Relaxed structures: Pm-3m HoMg(110) on P-3m1 BaMg2Bi2(0001)

8 cells of HoMg(110) on 8 of BaMg2Bi2(0001), with [1-11] along [5-4-10]; the film is strained by +3.9% and −1.7% in the plane and −0.3% along its normal. The learned potential PET-MAD placed the film on the substrate, for up to three pairs of terminations. DFT then relaxed up to 6 Å on each side of the interface, with the rest of the substrate held and the rest of the film rigid, and the same atoms of each slab alone.

The interface (24 Ba, 48 Bi, 40 Ho and 88 Mg atoms), relaxed in r2SCAN+rVV10:
200
Lattice="-2.4302 12.6279 0 -12.1512 -4.2093 0 0 0 50.4" pbc="T T F"
Mg -9.724 -2.804 7.453
Mg -12.155 1.406 7.453
Mg -7.294 1.406 7.453
Mg -2.433 1.406 7.453
Mg -9.724 5.615 7.453
Mg -4.864 5.615 7.453
Mg -7.294 9.824 7.453
Mg -2.433 9.824 7.453
Bi -12.152 -1.402 8.005
Bi -7.291 -1.402 8.005
Bi -9.722 2.807 8.005
Bi -4.861 2.807 8.005
Bi -12.152 7.017 8.005
Bi -7.291 7.017 8.005
Bi -2.431 7.017 8.005
Bi -4.861 11.226 8.005
Ba -12.149 -4.205 10.306
Ba -9.718 0.004 10.306
Ba -4.858 0.004 10.306
Ba -12.149 4.213 10.306
Ba -7.288 4.213 10.306
Ba -2.428 4.213 10.306
Ba -9.718 8.422 10.306
Ba -4.858 8.422 10.306
Bi -9.721 -2.806 12.508
Bi -12.151 1.403 12.508
Bi -7.291 1.403 12.508
Bi -2.43 1.403 12.508
Bi -9.721 5.612 12.508
Bi -4.861 5.612 12.508
Bi -7.291 9.822 12.508
Bi -2.43 9.822 12.508
Mg -12.151 -1.403 13.44
Mg -7.291 -1.403 13.44
Mg -9.721 2.806 13.44
Mg -4.861 2.806 13.44
Mg -12.151 7.016 13.44
Mg -7.291 7.016 13.44
Mg -2.43 7.015 13.44
Mg -4.861 11.225 13.44
Mg -9.721 -2.806 15.455
Mg -12.151 1.403 15.455
Mg -7.291 1.403 15.455
Mg -2.43 1.403 15.455
Mg -9.721 5.612 15.455
Mg -4.861 5.612 15.455
Mg -7.291 9.822 15.455
Mg -2.43 9.822 15.455
Bi -12.151 -1.403 16.387
Bi -7.291 -1.403 16.387
Bi -9.721 2.806 16.387
Bi -4.861 2.806 16.387
Bi -12.151 7.016 16.387
Bi -7.291 7.016 16.387
Bi -2.43 7.015 16.387
Bi -4.861 11.225 16.387
Ba -9.721 0 18.572
Ba -4.861 0 18.572
Ba 0 0 18.572
Ba -12.151 4.209 18.572
Ba -7.291 4.209 18.572
Ba -2.43 4.209 18.572
Ba -9.721 8.419 18.572
Ba -4.861 8.419 18.572
Bi -9.721 -2.806 20.756
Bi -12.151 1.403 20.756
Bi -7.291 1.403 20.756
Bi -2.43 1.403 20.756
Bi -9.721 5.612 20.756
Bi -4.861 5.612 20.756
Bi -7.291 9.822 20.756
Bi -2.43 9.822 20.756
Mg -12.151 -1.403 21.688
Mg -7.291 -1.403 21.688
Mg -9.721 2.806 21.688
Mg -4.861 2.806 21.688
Mg -12.151 7.016 21.688
Mg -7.291 7.016 21.688
Mg -2.43 7.015 21.688
Mg -4.861 11.225 21.688
Mg -9.721 -2.806 23.703
Mg -12.151 1.403 23.703
Mg -7.291 1.403 23.703
Mg -2.43 1.403 23.703
Mg -9.721 5.612 23.703
Mg -4.861 5.612 23.703
Mg -7.291 9.822 23.703
Mg -2.43 9.822 23.703
Bi -12.151 -1.403 24.635
Bi -7.291 -1.403 24.635
Bi -9.721 2.806 24.635
Bi -4.861 2.806 24.635
Bi -12.151 7.016 24.635
Bi -7.291 7.016 24.635
Bi -2.43 7.015 24.635
Bi -4.861 11.225 24.635
Ba -9.701 -0.05 26.699
Ba -4.907 0.075 26.844
Ba -12.124 4.223 26.761
Ba -2.541 4.186 26.784
Ba -9.727 8.414 26.797
Ba -7.153 4.229 26.861
Ba -4.832 8.505 26.856
Ba -2.426 12.605 26.91
Bi -12.16 1.219 28.599
Bi -9.541 5.349 28.944
Bi -7.528 10.05 29.106
Bi -9.767 -2.853 29.221
Bi -2.609 1.306 29.176
Bi -4.858 6.117 29.423
Bi -7.121 1.726 29.546
Bi -2.2 9.897 29.482
Mg -7.513 -1.103 29.62
Mg -12.331 -1.407 29.764
Mg -10.02 2.558 29.77
Mg -11.65 6.994 29.764
Mg -1.966 6.951 29.937
Mg -7.68 7.292 29.924
Mg -4.908 11.026 29.878
Mg -4.616 3.272 30.016
Ho -5.081 -0.245 31.709
Mg -12.088 4.109 32.049
Ho -11.819 0.922 32.05
Mg -9.776 6.418 32.111
Ho -10.254 9.542 32.06
Mg -8.36 0.18 32.229
Mg -3.004 5.363 32.233
Ho -3.501 8.637 32.232
Mg -6.817 9.219 32.158
Mg -11.107 -2.22 32.277
Ho -2.225 2.274 32.269
Ho -8.83 3.36 32.434
Ho -6.184 5.869 32.354
Ho -13.092 7.213 32.461
Mg -4.161 11.837 32.529
Mg -5.638 2.702 32.608
Mg -6.348 -1.616 34.656
Mg -3.768 0.915 34.722
Ho -1.539 6.879 34.723
Ho -8.224 7.797 34.746
Mg -0.856 3.725 34.827
Ho -10.979 5.224 34.848
Ho -9.707 -1.085 34.879
Ho -0.291 0.556 34.915
Mg -10.418 2.047 34.869
Ho -4.184 4.167 34.932
Mg -4.844 7.3 34.867
Mg -11.493 8.413 34.886
Mg -2.246 9.983 34.901
Ho -5.527 10.407 34.873
Ho -7.086 1.498 35.019
Mg -7.537 4.661 34.968
Mg -11.113 -2.402 37.497
Ho -5.038 -0.297 37.497
Mg -8.379 0.229 37.497
Ho -11.721 0.755 37.497
Ho -2.304 2.333 37.497
Mg -5.645 2.86 37.497
Ho -8.987 3.386 37.497
Mg -12.328 3.912 37.497
Mg -2.911 5.49 37.497
Ho -6.253 6.017 37.497
Mg -9.594 6.543 37.497
Ho -12.936 7.069 37.497
Ho -3.519 8.648 37.497
Mg -6.86 9.174 37.497
Ho -10.202 9.7 37.497
Mg -4.126 11.804 37.497
Mg -6.398 -1.619 40.124
Mg -3.664 1.012 40.124
Mg -10.347 2.065 40.124
Mg -0.93 3.643 40.124
Mg -7.613 4.695 40.124
Mg -4.879 7.326 40.124
Mg -11.562 8.378 40.124
Mg -2.145 9.957 40.124
Ho -9.742 -1.093 40.224
Ho -0.325 0.485 40.224
Ho -7.008 1.538 40.224
Ho -4.274 4.169 40.224
Ho -10.958 5.221 40.224
Ho -1.54 6.799 40.224
Ho -8.224 7.852 40.224
Ho -5.49 10.483 40.224
Ho -5.027 -0.312 42.722
Ho -11.71 0.741 42.722
Ho -2.293 2.319 42.722
Ho -8.976 3.372 42.722
Ho -6.242 6.003 42.722
Ho -12.925 7.055 42.722
Ho -3.508 8.633 42.722
Ho -10.191 9.686 42.722
Mg -11.098 -2.415 42.897
Mg -8.363 0.216 42.897
Mg -5.629 2.846 42.897
Mg -12.313 3.899 42.897
Mg -2.896 5.477 42.897
Mg -9.579 6.53 42.897
Mg -6.845 9.16 42.897
Mg -4.111 11.791 42.897

The strained slab of Pm-3m HoMg(110) alone (40 Ho and 40 Mg atoms), relaxed in r2SCAN+rVV10:
80
Lattice="-2.4302 12.6279 0 -12.1512 -4.2093 0 0 0 24" pbc="T T F"
Mg -11.086 -2.392 6.606
Mg -8.352 0.239 6.606
Mg -5.618 2.87 6.606
Mg -12.301 3.922 6.606
Mg -2.884 5.501 6.606
Mg -9.567 6.553 6.606
Mg -6.833 9.184 6.606
Mg -4.099 11.815 6.606
Ho -5.011 -0.287 6.862
Ho -11.694 0.766 6.862
Ho -2.276 2.344 6.862
Ho -8.96 3.397 6.862
Ho -6.226 6.027 6.862
Ho -12.909 7.08 6.862
Ho -3.492 8.658 6.862
Ho -10.175 9.71 6.862
Ho -9.722 -1.073 9.268
Ho -0.304 0.505 9.268
Ho -6.988 1.558 9.268
Ho -4.254 4.189 9.268
Ho -10.937 5.241 9.268
Ho -1.52 6.819 9.268
Ho -8.203 7.872 9.268
Ho -5.469 10.503 9.268
Mg -6.38 -1.599 9.415
Mg -3.646 1.032 9.415
Mg -10.329 2.084 9.415
Mg -0.912 3.663 9.415
Mg -7.595 4.715 9.415
Mg -4.862 7.346 9.415
Mg -11.545 8.398 9.415
Mg -2.127 9.976 9.415
Mg -11.093 -2.383 12.003
Ho -5.018 -0.279 12.003
Mg -8.359 0.247 12.003
Ho -11.701 0.774 12.003
Ho -2.284 2.352 12.003
Mg -5.625 2.878 12.003
Ho -8.967 3.404 12.003
Mg -12.308 3.931 12.003
Mg -2.891 5.509 12.003
Ho -6.233 6.035 12.003
Mg -9.574 6.561 12.003
Ho -12.916 7.088 12.003
Ho -3.499 8.666 12.003
Mg -6.84 9.192 12.003
Ho -10.182 9.718 12.003
Mg -4.106 11.823 12.003
Mg -6.378 -1.6 14.629
Mg -3.644 1.031 14.629
Mg -10.327 2.083 14.629
Mg -0.91 3.662 14.629
Mg -7.593 4.714 14.629
Mg -4.859 7.345 14.629
Mg -11.543 8.397 14.629
Mg -2.125 9.976 14.629
Ho -9.723 -1.074 14.729
Ho -0.305 0.504 14.729
Ho -6.989 1.556 14.729
Ho -4.255 4.187 14.729
Ho -10.938 5.239 14.729
Ho -1.521 6.818 14.729
Ho -8.204 7.87 14.729
Ho -5.47 10.501 14.729
Ho -5.007 -0.293 17.227
Ho -11.69 0.759 17.227
Ho -2.273 2.338 17.227
Ho -8.956 3.39 17.227
Ho -6.222 6.021 17.227
Ho -12.905 7.073 17.227
Ho -3.488 8.652 17.227
Ho -10.171 9.704 17.227
Mg -11.078 -2.397 17.402
Mg -8.344 0.234 17.402
Mg -5.61 2.865 17.402
Mg -12.293 3.917 17.402
Mg -2.876 5.496 17.402
Mg -9.559 6.548 17.402
Mg -6.825 9.179 17.402
Mg -4.091 11.81 17.402
